Relaxed structures: P63/mmc V2AlC(0001) on Pmc21 AlInN2(100) [wurtzite (11-20)]

13 cells of V2AlC(0001) on 3 of AlInN2(100), with [4-510] along [01-1]; the film is strained by +3.6% and −4.0% in the plane and +0.2% along its normal. The learned potential PET-MAD placed the film on the substrate, for up to three pairs of terminations. DFT then relaxed up to 6 Å on each side of the interface, with the rest of the substrate held and the rest of the film rigid, and the same atoms of each slab alone.

The strained slab of P63/mmc V2AlC(0001) alone (26 Al, 26 C and 52 V atoms), relaxed in r2SCAN+rVV10:
104
Lattice="5.3682 5.7621 0 -10.7364 5.7621 0 0 0 24" pbc="T T F"
V -3.176 1.947 6.506
V -0.285 2.39 6.506
V 2.606 2.833 6.506
V -4.827 4.163 6.506
V -1.937 4.606 6.506
V 0.954 5.05 6.506
V 3.844 5.493 6.506
V -9.37 5.936 6.506
V -6.479 6.379 6.506
V -3.589 6.823 6.506
V -0.698 7.266 6.506
V -5.24 9.039 6.506
V -2.35 9.482 6.506
C -1.636 1.367 7.558
C 1.255 1.811 7.558
C -3.288 3.584 7.558
C -0.397 4.027 7.558
C 2.494 4.47 7.558
C -7.83 5.357 7.558
C -4.939 5.8 7.558
C -2.049 6.243 7.558
C 0.842 6.686 7.558
C -6.591 8.016 7.558
C -3.7 8.459 7.558
C -0.81 8.903 7.558
C -5.352 10.675 7.558
V -0.104 0.781 8.714
V -4.646 2.554 8.714
V -1.756 2.998 8.714
V 1.135 3.441 8.714
V -6.298 4.771 8.714
V -3.408 5.214 8.714
V -0.517 5.657 8.714
V 2.373 6.1 8.714
V -7.95 6.987 8.714
V -5.059 7.43 8.714
V -2.169 7.873 8.714
V -6.711 9.646 8.714
V -3.821 10.089 8.714
Al -3.093 1.994 10.876
Al -0.202 2.437 10.876
Al -4.744 4.21 10.876
Al -1.854 4.653 10.876
Al 1.037 5.096 10.876
Al 3.927 5.54 10.876
Al -9.287 5.983 10.876
Al -6.396 6.426 10.876
Al -3.506 6.869 10.876
Al -0.615 7.313 10.876
Al -8.048 8.642 10.876
Al -5.157 9.086 10.876
Al -2.267 9.529 10.876
V -0.092 0.795 13.029
V -4.635 2.568 13.029
V -1.744 3.011 13.029
V 1.146 3.454 13.029
V -6.287 4.784 13.029
V -3.396 5.227 13.029
V -0.506 5.671 13.029
V 2.385 6.114 13.029
V -7.938 7 13.029
V -5.048 7.444 13.029
V -2.157 7.887 13.029
V -6.699 9.66 13.029
V -3.809 10.103 13.029
C -1.612 1.384 14.164
C 1.278 1.827 14.164
C -3.264 3.6 14.164
C -0.374 4.043 14.164
C 2.517 4.487 14.164
C -7.807 5.373 14.164
C -4.916 5.816 14.164
C -2.025 6.259 14.164
C 0.865 6.703 14.164
C -6.568 8.032 14.164
C -3.677 8.476 14.164
C -0.786 8.919 14.164
C -5.329 10.692 14.164
V -3.132 1.969 15.289
V -0.241 2.413 15.289
V 2.649 2.856 15.289
V -4.784 4.186 15.289
V -1.893 4.629 15.289
V 0.997 5.072 15.289
V 3.888 5.515 15.289
V -9.326 5.958 15.289
V -6.436 6.402 15.289
V -3.545 6.845 15.289
V -0.654 7.288 15.289
V -5.197 9.061 15.289
V -2.306 9.504 15.289
Al -0.117 0.779 17.495
Al -4.66 2.552 17.495
Al -1.769 2.995 17.495
Al 1.121 3.438 17.495
Al -6.311 4.768 17.495
Al -3.421 5.211 17.495
Al -0.53 5.654 17.495
Al 2.36 6.097 17.495
Al -7.963 6.984 17.495
Al -5.072 7.427 17.495
Al -2.182 7.87 17.495
Al -6.724 9.643 17.495
Al -3.834 10.087 17.495

The interface (62 Al, 26 C, 36 In, 72 N and 52 V atoms), relaxed in r2SCAN+rVV10:
248
Lattice="5.3682 5.7621 0 -10.7364 5.7621 0 0 0 44.8" pbc="T T F"
N -0.557 1.071 6.901
N -8.611 4.695 6.904
N -3.243 4.695 6.904
N 2.125 4.695 6.904
In -5.298 4.851 6.941
In 0.07 4.851 6.941
In -7.981 6.677 6.943
In -2.613 6.677 6.943
In 2.756 6.677 6.943
N -5.925 6.833 6.901
N -0.557 6.833 6.901
In -5.298 10.613 6.941
N -3.499 2.113 8.447
N 1.87 2.113 8.447
N -6.182 3.653 8.446
N -0.814 3.653 8.446
N -3.499 7.875 8.447
N -6.182 9.415 8.446
Al -0.011 1.951 8.463
Al -2.695 3.813 8.463
Al 2.674 3.813 8.463
Al -5.379 7.714 8.463
Al -0.011 7.714 8.463
Al -2.695 9.576 8.463
N -0.51 1.095 10.129
N -8.561 4.669 10.131
N -3.193 4.669 10.131
N 2.175 4.669 10.131
In -5.377 4.753 10.127
In -0.009 4.753 10.127
In -8.062 6.772 10.126
In -2.693 6.772 10.126
In 2.675 6.772 10.126
N -5.878 6.857 10.129
N -0.51 6.857 10.129
In -5.377 10.515 10.127
Al 0.011 1.957 11.762
N -3.481 2.109 11.762
N 1.888 2.109 11.762
N -6.165 3.653 11.762
N -0.796 3.653 11.762
Al -2.673 3.805 11.762
Al 2.695 3.805 11.762
Al -5.357 7.719 11.762
Al 0.011 7.719 11.762
N -3.481 7.871 11.762
N -6.165 9.415 11.762
Al -2.673 9.568 11.762
N -0.499 1.093 13.406
N -8.551 4.669 13.406
In -5.364 4.748 13.406
N -3.183 4.669 13.406
In 0.004 4.748 13.406
N 2.185 4.669 13.406
In -8.048 6.776 13.406
In -2.68 6.776 13.406
In 2.688 6.776 13.406
N -5.867 6.855 13.406
N -0.499 6.855 13.406
In -5.364 10.511 13.406
Al 0.011 1.957 15.05
N -3.481 2.109 15.05
N 1.888 2.109 15.05
N -6.165 3.653 15.05
N -0.796 3.653 15.05
Al -2.673 3.805 15.05
Al 2.695 3.805 15.05
Al -5.357 7.719 15.05
Al 0.011 7.719 15.05
N -3.481 7.871 15.05
N -6.165 9.415 15.05
Al -2.673 9.568 15.05
N -0.499 1.093 16.694
N -8.551 4.669 16.694
In -5.364 4.748 16.694
N -3.183 4.669 16.694
In 0.004 4.748 16.694
N 2.185 4.669 16.694
In -8.048 6.776 16.694
In -2.68 6.776 16.694
In 2.688 6.776 16.694
N -5.867 6.855 16.694
N -0.499 6.855 16.694
In -5.364 10.511 16.694
Al 0.011 1.957 18.338
N -3.481 2.109 18.338
N 1.888 2.109 18.338
N -6.165 3.653 18.338
N -0.796 3.653 18.338
Al -2.673 3.805 18.338
Al 2.695 3.805 18.338
Al -5.357 7.719 18.338
Al 0.011 7.719 18.338
N -3.481 7.871 18.338
N -6.165 9.415 18.338
Al -2.673 9.568 18.338
N -0.499 1.093 19.982
N -8.551 4.669 19.982
In -5.364 4.748 19.982
N -3.183 4.669 19.982
In 0.004 4.748 19.982
N 2.185 4.669 19.982
In -8.048 6.776 19.982
In -2.68 6.776 19.982
In 2.688 6.776 19.982
N -5.867 6.855 19.982
N -0.499 6.855 19.982
In -5.364 10.511 19.982
Al 0.002 1.971 21.584
N -3.487 2.106 21.64
N 1.878 2.11 21.598
Al -2.684 3.808 21.605
Al 2.714 3.8 21.572
Al -5.355 7.739 21.583
Al -0.01 7.724 21.6
Al -2.663 9.529 21.611
N -6.145 3.69 21.698
N -0.795 3.666 21.691
N -3.474 7.827 21.706
N -6.133 9.445 21.672
N -0.671 6.731 23.049
N 2.177 4.726 23.083
N -5.981 6.861 23.111
N -0.529 1.055 23.166
N -3.25 4.669 23.202
In -8.153 6.719 23.232
N -3.23 10.367 23.219
In 2.669 6.759 23.299
In -5.41 10.471 23.439
In -5.429 4.745 23.513
In -0.042 4.674 23.462
In -2.812 6.775 23.488
Al 0.01 1.865 24.741
Al -3.003 3.672 24.747
Al 2.451 3.932 24.717
Al -0.149 7.224 24.715
Al -5.833 7.644 24.732
N 1.83 2.203 24.778
Al -2.402 9.918 24.837
N 1.585 7.755 24.88
N -6.355 9.561 25.229
N -1.217 3.212 25.507
N -4.181 7.706 25.583
N -1.499 8.25 25.556
V -5.463 3.609 26.744
V 0.287 4.446 26.702
V 1.968 2.177 26.798
V 1.661 7.13 26.812
V -4.678 11.038 26.847
V 3.321 4.852 26.903
V -7.014 5.732 26.889
V -4.146 6.227 26.918
V -5.766 8.442 26.944
V -2.987 8.715 26.895
V -0.92 1.845 27.012
V -2.428 4.033 27.049
V -1.302 6.731 26.96
C 1.738 5.466 27.904
C -8.613 6.315 27.882
C 0.501 2.823 27.959
C -6.924 4.125 28.005
C -4.036 4.571 28.04
C -1.103 5.042 28.043
C 4.628 5.902 28.023
C -5.681 6.777 28.03
C 0.112 7.704 27.951
C -7.401 8.974 27.962
C -4.47 9.461 28.039
C -2.434 2.365 28.078
C -2.823 7.206 28.1
V 0.639 1.168 29.109
V -3.955 2.942 29.116
V 1.823 3.845 29.066
V -8.473 4.72 29.07
V -5.57 5.145 29.127
V 0.25 6.049 29.092
V 3.087 6.464 29.124
V -7.257 7.36 29.087
V -1.409 8.28 29.132
V -6.018 10.015 29.136
V -0.988 3.395 29.188
V -2.655 5.606 29.175
V -4.351 7.816 29.176
Al -0.932 1.73 31.287
Al 1.958 2.173 31.287
Al -5.475 3.503 31.287
Al -2.584 3.946 31.287
Al 0.306 4.39 31.287
Al 3.197 4.833 31.287
Al -7.126 5.719 31.287
Al -4.236 6.163 31.287
Al -1.345 6.606 31.287
Al 1.545 7.049 31.287
Al -5.888 8.379 31.287
Al -2.997 8.822 31.287
Al -4.649 11.038 31.287
V 0.61 1.156 33.439
V -3.932 2.929 33.439
V -1.042 3.372 33.439
V 1.849 3.815 33.439
V -8.475 4.702 33.439
V -5.584 5.145 33.439
V -2.694 5.588 33.439
V 0.197 6.032 33.439
V 3.087 6.475 33.439
V -7.236 7.362 33.439
V -4.345 7.805 33.439
V -1.455 8.248 33.439
V -5.997 10.021 33.439
C -2.413 2.34 34.575
C 0.478 2.784 34.575
C -6.955 4.113 34.575
C -4.064 4.556 34.575
C -1.174 5 34.575
C 1.717 5.443 34.575
C 4.607 5.886 34.575
C -8.607 6.329 34.575
C -5.716 6.773 34.575
C -2.825 7.216 34.575
C 0.065 7.659 34.575
C -7.368 8.989 34.575
C -4.477 9.432 34.575
V -0.893 1.755 35.699
V 1.998 2.198 35.699
V -5.435 3.528 35.699
V -2.545 3.971 35.699
V 0.346 4.414 35.699
V 3.236 4.857 35.699
V -7.087 5.744 35.699
V -4.196 6.187 35.699
V -1.306 6.63 35.699
V 1.585 7.074 35.699
V -5.848 8.403 35.699
V -2.958 8.847 35.699
V -4.609 11.063 35.699
Al 0.635 1.173 37.905
Al -3.908 2.946 37.905
Al -1.017 3.389 37.905
Al 1.873 3.832 37.905
Al -8.45 4.718 37.905
Al -5.559 5.162 37.905
Al -2.669 5.605 37.905
Al 0.222 6.048 37.905
Al 3.112 6.491 37.905
Al -7.211 7.378 37.905
Al -4.321 7.821 37.905
Al -1.43 8.264 37.905
Al -5.972 10.037 37.905
